Relaxed crystal structures

NiAl2O4 (Imma), relaxed in r2SCAN+rVV10:
{"group": "Imma", "cell": {"a": 5.72, "b": 5.607, "c": 8.042}, "sites": [["Ni", "4b", 0, 0, 0.5], ["Al", "4d", 0.25, 0.25, 0.75], ["Al", "4e", 0, 0.25, 0.1177], ["O", "8h", 0, 0.9846, 0.2464], ["O", "8i", 0.2474, 0.25, 0.9842]]}

NaNi2AlO6 (C2/m), relaxed in r2SCAN+rVV10:
{"group": "C2/m", "cell": {"a": 4.81, "b": 8.281, "c": 5.75, "beta": 104.9}, "sites": [["Al", "2a", 0, 0, 0], ["Ni", "4g", 0, 0.3327, 0], ["Na", "2d", 0, 0.5, 0.5], ["O", "4i", 0.7137, 0, 0.1748], ["O", "8j", 0.2238, 0.1676, 0.1743]]}

NaNi2AlO6 (P-31m), relaxed in r2SCAN+rVV10:
{"group": "P-31m", "cell": {"a": 4.773, "c": 5.739}, "sites": [["Al", "1a", 0, 0, 0], ["Ni", "2c", "1/3", "2/3", 0], ["Na", "1b", 0, 0, 0.5], ["O", "6k", 0.3366, 0, 0.1703]]}

NaNi2AlO6 (C2/m), relaxed in PBEsol:
{"group": "C2/m", "cell": {"a": 4.828, "b": 8.309, "c": 5.86, "beta": 104.01}, "sites": [["Al", "2a", 0, 0, 0], ["Ni", "4g", 0, 0.3327, 0], ["Na", "2d", 0, 0.5, 0.5], ["O", "4i", 0.7093, 0, 0.1711], ["O", "8j", 0.2207, 0.1678, 0.1704]]}

CaNi2AlO6 (C2), relaxed in r2SCAN+rVV10:
{"group": "C2", "cell": {"a": 4.83, "b": 8.448, "c": 5.666, "beta": 104.89}, "sites": [["Al", "2a", 0, 0, 0], ["Ni", "2a", 0, 0.3292, 0], ["Ni", "2a", 0, 0.6647, 0], ["Ca", "2b", 0, 0.4941, 0.5], ["O", "4c", 0.7236, 0.006, 0.183], ["O", "4c", 0.2342, 0.1565, 0.1877], ["O", "4c", 0.224, 0.8312, 0.1749]]}

NaNi2AlO6 (P2/c), relaxed in r2SCAN+rVV10:
{"group": "P2/c", "cell": {"a": 5.627, "b": 8.312, "c": 4.798, "beta": 90.03}, "sites": [["Al", "2e", 0, 0.0817, 0.25], ["Ni", "2e", 0, 0.4162, 0.25], ["Ni", "2e", 0, 0.7498, 0.25], ["Na", "2f", 0.5, 0.7609, 0.25], ["O", "4g", 0.1733, 0.0881, 0.9128], ["O", "4g", 0.1717, 0.4178, 0.9188], ["O", "4g", 0.1717, 0.7467, 0.9206]]}

NaNi2AlO6 (P312), relaxed in r2SCAN+rVV10:
{"group": "P312", "cell": {"a": 4.791, "c": 5.618}, "sites": [["Al", "1a", 0, 0, 0], ["Ni", "1c", "1/3", "2/3", 0], ["Ni", "1e", "2/3", "1/3", 0], ["Na", "1d", "1/3", "2/3", 0.5], ["O", "6l", 0.3377, -0.001, 0.173]]}

NaNi2AlO6 (C2/m), relaxed in r2SCAN+rVV10:
{"group": "C2/m", "cell": {"a": 14.377, "b": 2.798, "c": 6.265, "beta": 120.54}, "sites": [["Al", "2a", 0, 0, 0], ["Ni", "4i", 0.3324, 0, -0.0059], ["Na", "2c", 0, 0, 0.5], ["O", "4i", 0.4822, 0, 0.1806], ["O", "4i", 0.1527, 0, 0.1799], ["O", "4i", 0.8184, 0, 0.1755]]}

NaNi2AlO6 (Cmcm), relaxed in r2SCAN+rVV10:
{"group": "Cmcm", "cell": {"a": 2.797, "b": 14.365, "c": 10.876}, "sites": [["Al", "4a", 0, 0, 0], ["Ni", "8f", 0, 0.3337, 0.9971], ["Na", "4c", 0, 0.8904, 0.25], ["O", "8f", 0, 0.4421, 0.0897], ["O", "8f", 0, 0.1128, 0.0892], ["O", "8f", 0, 0.7796, 0.0872]]}

NaNi2AlO6 (P2/m), relaxed in r2SCAN+rVV10:
{"group": "P2/m", "cell": {"a": 4.808, "b": 8.313, "c": 5.727, "beta": 105.34}, "sites": [["Al", "2i", 0, 0.165, 0], ["Ni", "1b", 0, 0.5, 0], ["Ni", "1d", 0.5, 0, 0], ["Ni", "2j", 0.5, 0.3339, 0], ["Na", "2l", 0.5, 0.1946, 0.5], ["O", "2m", 0.228, 0, 0.1808], ["O", "4o", 0.716, 0.1671, 0.1759], ["O", "4o", 0.2231, 0.3351, 0.1727], ["O", "2n", 0.7217, 0.5, 0.1728]]}

NaNi2AlO6 (C2/c), relaxed in r2SCAN+rVV10:
{"group": "C2/c", "cell": {"a": 11.368, "b": 8.311, "c": 4.798, "beta": 98.8}, "sites": [["Al", "4d", 0.25, 0.25, 0.5], ["Ni", "8f", 0.2495, 0.9169, 0.5001], ["Na", "4e", 0, 0.1329, 0.25], ["O", "8f", 0.1603, 0.9206, 0.1333], ["O", "8f", 0.1659, 0.5808, 0.14], ["O", "8f", 0.1647, 0.2508, 0.1329]]}

NaNi2AlO6 (P2/m), relaxed in r2SCAN+rVV10:
{"group": "P2/m", "cell": {"a": 14.397, "b": 2.796, "c": 6.236, "beta": 121.19}, "sites": [["Ni", "1a", 0, 0, 0], ["Al", "2n", 0.1702, 0.5, 0.013], ["Ni", "2m", 0.3377, 0, 0.0176], ["Ni", "1e", 0.5, 0.5, 0], ["Na", "2n", 0.1667, 0.5, 0.5068], ["O", "2n", 0.9844, 0.5, 0.1777], ["O", "2m", 0.1519, 0, 0.192], ["O", "2n", 0.324, 0.5, 0.1938], ["O", "2m", 0.4889, 0, 0.1834], ["O", "2n", 0.6498, 0.5, 0.1666], ["O", "2m", 0.8136, 0, 0.1705]]}

CaNi2AlO6 (C2), relaxed in r2SCAN+rVV10:
{"group": "C2", "cell": {"a": 4.795, "b": 8.48, "c": 5.564, "beta": 88.89}, "sites": [["Al", "2a", 0, 0, 0], ["Ni", "2a", 0, 0.3365, 0], ["Ni", "2a", 0, 0.6701, 0], ["Ca", "2b", 0, 0.3362, 0.5], ["O", "4c", 0.6662, -0.0065, 0.1811], ["O", "4c", 0.1645, 0.1719, 0.1731], ["O", "4c", 0.1738, 0.8419, 0.1861]]}

CaNi2AlO6 (Ama2), relaxed in r2SCAN+rVV10:
{"group": "Ama2", "cell": {"a": 10.977, "b": 4.826, "c": 8.444}, "sites": [["Al", "4a", 0, 0, 0], ["Ni", "4a", 0, 0, 0.3292], ["Ni", "4a", 0, 0, 0.6647], ["Ca", "4b", 0.25, 0.3508, 0.9942], ["O", "8c", 0.0914, 0.6681, 0.0061], ["O", "8c", 0.0936, 0.1776, 0.1563], ["O", "8c", 0.0873, 0.1713, 0.8313]]}
